Relaxed structures: In0.5625Al0.4375As/In0.5Al0.125Ga0.375As on InP(001)

Each layer is strained to the substrate's lattice, and an alloy is one quasirandom cell.

A superlattice of the two layers (Al14As48Ga7In27), relaxed in r2SCAN:
96
Lattice="8.3226 0 0 0 8.3226 0 0 0 35.268" pbc="T T T"
Al 4.198 4.192 0.837
In 8.286 4.194 0.831
In 8.28 8.28 0.834
In 4.198 8.284 0.874
As 2.176 4.279 2.229
As 6.145 4.163 2.346
As 2.067 8.217 2.381
As 6.251 0.002 2.498
Al 2.093 6.194 3.747
In 2.092 2.134 3.752
Al 6.23 2.131 3.761
Al 6.23 6.196 3.754
As -0.001 6.125 5.085
As 4.162 6.14 5.105
As 4.272 2.18 5.218
As 8.214 2.188 5.198
Al 4.193 4.196 6.608
Al 8.291 4.193 6.606
In 4.196 8.286 6.609
In 8.283 8.284 6.608
As 2.082 4.167 7.901
As 6.242 4.279 8.015
As 2.087 0.005 8.11
As 6.23 8.22 8.226
In 2.103 2.149 9.576
In 6.226 2.145 9.575
In 2.102 6.185 9.577
Al 6.229 6.189 9.575
As 8.217 6.221 10.991
As 0.004 2.089 11.107
As 4.276 6.118 11.066
As 4.165 2.198 11.182
Al 4.198 4.194 12.596
In 8.288 4.193 12.618
In 4.197 8.286 12.561
In 8.284 8.28 12.604
As 2.187 4.275 14.007
As 6.136 4.163 14.122
As 2.101 8.217 14.108
As 6.217 0.001 14.221
In 2.121 2.115 15.509
Al 6.205 2.111 15.513
Al 2.12 6.212 15.499
Al 6.207 6.214 15.506
As 0.002 6.22 16.777
As 8.214 2.093 16.896
As 4.164 6.15 16.904
As 4.278 2.172 17.02
Al 4.195 4.198 18.407
In 8.287 4.198 18.436
In 4.196 8.285 18.437
In 8.282 8.278 18.399
As 2.196 4.165 19.811
As 2.068 0.005 19.928
As 6.124 4.269 19.929
As 6.249 8.214 20.047
In 2.121 2.124 21.437
In 6.207 2.117 21.44
In 2.117 6.207 21.434
Ga 6.205 6.202 21.442
As 8.219 6.137 22.842
As 0.003 2.191 22.955
As 4.266 6.245 22.957
As 4.163 2.078 23.07
Ga 8.286 4.2 24.338
In 8.286 8.291 24.349
Ga 4.192 4.195 24.351
Al 4.194 8.292 24.362
As 2.076 4.263 25.649
As 6.241 4.165 25.754
As 2.185 8.217 25.75
As 6.134 0.004 25.857
Ga 2.114 6.206 27.143
In 2.113 2.11 27.162
Ga 6.209 2.115 27.169
Ga 6.213 6.214 27.156
As 0.003 6.241 28.447
As 8.215 2.072 28.559
As 4.162 6.126 28.552
As 4.271 2.191 28.667
Al 4.197 4.196 30.076
In 8.286 4.195 30.065
In 4.194 8.283 30.052
In 8.277 8.279 30.086
As 2.18 4.161 31.463
As 2.094 0.004 31.576
As 6.141 4.269 31.582
As 6.214 8.215 31.694
In 2.126 2.117 33.091
In 6.202 2.112 33.094
In 2.119 6.209 33.085
Ga 6.2 6.207 33.091
As 8.217 6.229 34.476
As 0.003 2.081 34.592
As 4.267 6.146 34.611
As 4.164 2.171 34.728
